Relaxed structures: Fd-3m TiW(110) [bcc (110)] on Immm Rb2PtS2(011)

4 cells of TiW(110) on 5 of Rb2PtS2(011), with [1-11] along [51-1]; the film is strained by +1.5% and −3.9% in the plane and +1.7% along its normal. The learned potential PET-MAD placed the film on the substrate, for up to three pairs of terminations. DFT then relaxed up to 6 Å on each side of the interface, with the rest of the substrate held and the rest of the film rigid, and the same atoms of each slab alone.

The interface (20 Pt, 40 Rb, 40 S, 48 Ti and 48 W atoms), relaxed in r2SCAN+rVV10:
196
Lattice="-9.1037 -6.0955 0 9.1037 -6.0955 0 0 0 48" pbc="T T F"
Rb -0.003 -10.524 6.648
Rb -5.465 -4.429 6.648
Rb -1.823 -4.429 6.648
Rb 1.818 -4.429 6.648
Rb 5.46 -4.429 6.648
S -5.467 -7.806 7.154
S -1.826 -7.806 7.154
S 1.816 -7.806 7.154
S 5.457 -7.806 7.154
S -0.005 -1.711 7.154
Pt -7.289 -6.911 8.385
Pt -3.648 -6.911 8.385
Pt -0.006 -6.911 8.385
Pt 3.635 -6.911 8.385
Pt 7.277 -6.911 8.385
S -0.006 -12.067 9.593
S -5.468 -5.971 9.593
S -1.827 -5.971 9.593
S 1.815 -5.971 9.593
S 5.456 -5.971 9.593
Rb -1.824 -9.305 10.211
Rb 1.817 -9.305 10.211
Rb -3.645 -3.21 10.211
Rb -0.004 -3.21 10.211
Rb 3.638 -3.21 10.211
Rb -7.283 -6.228 12.414
Rb -3.642 -6.228 12.414
Rb 0 -6.228 12.414
Rb 3.642 -6.228 12.414
Rb 7.283 -6.228 12.414
S -3.641 -9.562 12.986
S 0 -9.562 12.986
S 3.642 -9.562 12.986
S -1.821 -3.466 12.986
S 1.821 -3.466 12.986
Pt -1.821 -8.652 14.212
Pt 1.821 -8.652 14.212
Pt -3.642 -2.557 14.212
Pt 0 -2.557 14.212
Pt 3.642 -2.557 14.212
S -3.642 -7.743 15.438
S 0 -7.743 15.438
S 3.642 -7.743 15.438
S -1.821 -1.647 15.438
S 1.821 -1.647 15.438
Rb 0 -11.077 16.01
Rb -5.462 -4.981 16.01
Rb -1.821 -4.981 16.01
Rb 1.821 -4.981 16.01
Rb 5.462 -4.981 16.01
Rb -5.462 -7.997 18.247
Rb -1.821 -7.997 18.247
Rb 1.821 -7.997 18.247
Rb 5.462 -7.997 18.247
Rb 0 -1.902 18.247
S -7.283 -5.236 18.819
S -3.642 -5.236 18.819
S 0 -5.236 18.819
S 3.641 -5.236 18.819
S 7.283 -5.236 18.819
Pt 0 -10.422 20.045
Pt -5.462 -4.326 20.045
Pt -1.821 -4.326 20.045
Pt 1.821 -4.326 20.045
Pt 5.462 -4.326 20.045
S -1.821 -9.512 21.271
S 1.821 -9.512 21.271
S -3.642 -3.417 21.271
S 0 -3.417 21.271
S 3.642 -3.417 21.271
Rb -7.283 -6.75 21.843
Rb -3.642 -6.751 21.843
Rb 0 -6.751 21.843
Rb 3.642 -6.75 21.843
Rb 7.283 -6.75 21.843
Rb 0.01 -10.011 23.887
Rb 3.609 -9.469 23.881
Rb 1.749 -3.982 23.942
Rb -3.625 -9.509 24.021
Rb -1.94 -3.993 24.034
S -1.494 -7.093 24.526
S 5.561 -6.697 24.544
S -0.051 -1.14 24.637
Pt -6.984 -6.65 25.079
S -4.764 -6.144 25.102
S 1.894 -7.032 25.227
Pt 7.386 -6.37 26.104
Pt 3.889 -6.286 26.211
Pt 0.278 -6.499 26.847
Pt -3.198 -6.257 26.84
Rb -1.518 -9.113 26.909
Rb 1.801 -9.891 26.98
Rb -3.638 -2.999 27.009
Rb 3.79 -2.781 26.967
Rb 0.346 -3.124 27.093
S 5.683 -5.399 27.35
S 8.417 -6.204 28.262
S -1.411 -6.03 28.267
S 3.032 -6.17 28.399
S -6.096 -6.204 28.529
Ti -3.709 -6.101 29.402
Ti 0.861 -6.16 29.558
Ti 5.395 -6.101 29.761
Ti -8.127 -6.164 29.992
Ti -1.369 -1.665 30.031
W -1.331 -10.742 30.14
Ti -1.406 -7.768 30.067
Ti 3.175 -7.817 30.108
Ti -5.92 -7.821 30.231
W -1.399 -4.552 30.162
W 3.165 -4.58 30.21
W -3.61 -9.251 30.283
W 0.864 -9.228 30.348
W -5.93 -4.559 30.275
W -3.651 -3.161 30.309
W 0.898 -3.189 30.38
W -3.633 -7.68 32.348
W -1.372 -6.179 32.319
W 3.2 -6.175 32.35
W 7.732 -6.17 32.332
Ti -3.646 -4.698 32.296
Ti 0.901 -4.696 32.331
Ti 5.47 -4.646 32.342
Ti 0.885 -10.728 32.412
Ti -1.38 -9.198 32.397
W 0.887 -7.666 32.366
W 5.458 -7.672 32.362
W -5.945 -6.172 32.409
Ti -1.383 -3.079 32.416
W 0.904 -1.588 32.413
Ti 3.18 -9.17 32.465
Ti 3.192 -3.113 32.472
Ti -1.375 -7.675 34.625
Ti 3.19 -7.671 34.643
Ti -3.643 -6.182 34.632
Ti 0.903 -6.183 34.633
Ti 5.469 -6.184 34.627
W -1.373 -4.665 34.644
W -3.639 -3.133 34.642
Ti -1.375 -1.585 34.638
W -1.375 -10.752 34.652
W -3.638 -9.225 34.651
W 0.899 -9.213 34.669
Ti -5.917 -7.694 34.659
Ti -8.205 -6.178 34.659
W -5.92 -4.655 34.674
W 3.189 -4.67 34.663
W 0.899 -3.138 34.657
Ti 0.907 -10.747 36.925
Ti -1.369 -9.223 36.925
Ti 3.182 -9.223 36.925
W -3.646 -7.699 36.926
W 0.906 -7.699 36.926
W 5.458 -7.699 36.926
W -5.921 -6.175 36.925
W -1.369 -6.175 36.925
W 3.183 -6.175 36.925
W 7.735 -6.175 36.925
Ti -3.645 -4.652 36.925
Ti 0.907 -4.652 36.925
Ti 5.459 -4.652 36.925
Ti -1.369 -3.127 36.925
Ti 3.182 -3.127 36.925
W 0.906 -1.604 36.926
W -1.37 -10.738 39.212
W -3.646 -9.234 39.212
W 0.906 -9.234 39.212
Ti -5.923 -7.705 39.174
Ti -1.371 -7.705 39.174
Ti 3.181 -7.705 39.174
Ti -8.199 -6.173 39.174
Ti -3.647 -6.173 39.174
Ti 0.905 -6.173 39.174
Ti 5.457 -6.173 39.174
W -5.922 -4.642 39.212
W -1.37 -4.642 39.212
W 3.182 -4.642 39.212
W -3.646 -3.139 39.212
W 0.906 -3.139 39.212
Ti -1.371 -1.61 39.174
W -3.649 -7.698 41.309
W 0.902 -7.698 41.309
W 5.454 -7.698 41.309
W -5.917 -6.182 41.306
W -1.365 -6.182 41.306
W 3.187 -6.182 41.306
W 7.739 -6.182 41.306
W 0.902 -1.603 41.309
Ti 0.906 -10.76 41.492
Ti -1.368 -9.213 41.491
Ti 3.183 -9.213 41.491
Ti -3.646 -4.665 41.492
Ti 0.906 -4.665 41.492
Ti 5.458 -4.665 41.492
Ti -1.369 -3.117 41.491
Ti 3.183 -3.117 41.491

The strained slab of Fd-3m TiW(110) [bcc (110)] alone (48 Ti and 48 W atoms), relaxed in r2SCAN+rVV10:
96
Lattice="-9.1037 -6.0955 0 9.1037 -6.0955 0 0 0 25.6" pbc="T T F"
Ti -5.824 -7.72 7.04
Ti -1.271 -7.719 7.04
Ti 3.281 -7.72 7.04
Ti -8.099 -6.148 7.04
Ti -3.547 -6.148 7.04
Ti 1.006 -6.149 7.04
Ti 5.557 -6.148 7.04
Ti -1.271 -1.625 7.04
W -1.271 -10.728 7.291
W -3.547 -9.236 7.291
W 1.005 -9.236 7.291
W -5.823 -4.632 7.291
W -1.271 -4.632 7.291
W 3.281 -4.632 7.291
W -3.547 -3.141 7.291
W 1.005 -3.141 7.291
Ti 1.005 -10.747 9.394
Ti -1.271 -9.217 9.393
Ti 3.281 -9.217 9.393
W -3.547 -7.685 9.38
W 1.005 -7.685 9.38
W 5.557 -7.685 9.38
W -5.823 -6.183 9.38
W -1.271 -6.183 9.38
W 3.281 -6.183 9.38
W 7.833 -6.183 9.38
Ti -3.547 -4.651 9.394
Ti 1.005 -4.651 9.394
Ti 5.557 -4.651 9.394
Ti -1.271 -3.121 9.394
Ti 3.281 -3.121 9.393
W 1.005 -1.589 9.38
Ti -5.823 -7.682 11.646
Ti -1.271 -7.682 11.646
Ti 3.281 -7.682 11.646
Ti -8.099 -6.185 11.646
Ti -3.547 -6.185 11.646
Ti 1.005 -6.185 11.646
Ti 5.557 -6.185 11.646
Ti -1.271 -1.587 11.646
W -1.271 -10.747 11.667
W -3.547 -9.216 11.667
W 1.005 -9.216 11.667
W -5.823 -4.651 11.667
W -1.271 -4.651 11.667
W 3.281 -4.651 11.667
W -3.547 -3.12 11.667
W 1.005 -3.12 11.667
Ti 1.006 -10.743 13.938
Ti -1.271 -9.219 13.938
Ti 3.281 -9.219 13.938
W -3.547 -7.696 13.938
W 1.005 -7.696 13.938
W 5.556 -7.696 13.938
W -5.822 -6.171 13.938
W -1.27 -6.171 13.938
W 3.282 -6.171 13.938
W 7.834 -6.171 13.938
Ti -3.546 -4.648 13.938
Ti 1.006 -4.648 13.938
Ti 5.557 -4.648 13.938
Ti -1.271 -3.124 13.938
Ti 3.281 -3.124 13.938
W 1.005 -1.6 13.938
W -1.271 -10.734 16.225
W -3.547 -9.231 16.225
W 1.004 -9.231 16.225
Ti -5.824 -7.702 16.186
Ti -1.272 -7.702 16.186
Ti 3.279 -7.702 16.186
Ti -8.1 -6.169 16.187
Ti -3.548 -6.169 16.187
Ti 1.004 -6.169 16.187
Ti 5.556 -6.169 16.187
W -5.823 -4.639 16.225
W -1.271 -4.639 16.225
W 3.281 -4.639 16.225
W -3.547 -3.135 16.225
W 1.004 -3.135 16.225
Ti -1.272 -1.607 16.186
W -3.551 -7.695 18.321
W 1.001 -7.695 18.321
W 5.553 -7.695 18.321
W -5.818 -6.178 18.318
W -1.266 -6.178 18.318
W 3.286 -6.178 18.318
W 7.838 -6.178 18.318
W 1.001 -1.599 18.321
Ti 1.005 -10.757 18.505
Ti -1.27 -9.209 18.504
Ti 3.282 -9.209 18.504
Ti -3.547 -4.661 18.505
Ti 1.005 -4.661 18.505
Ti 5.557 -4.661 18.505
Ti -1.27 -3.114 18.504
Ti 3.282 -3.114 18.504
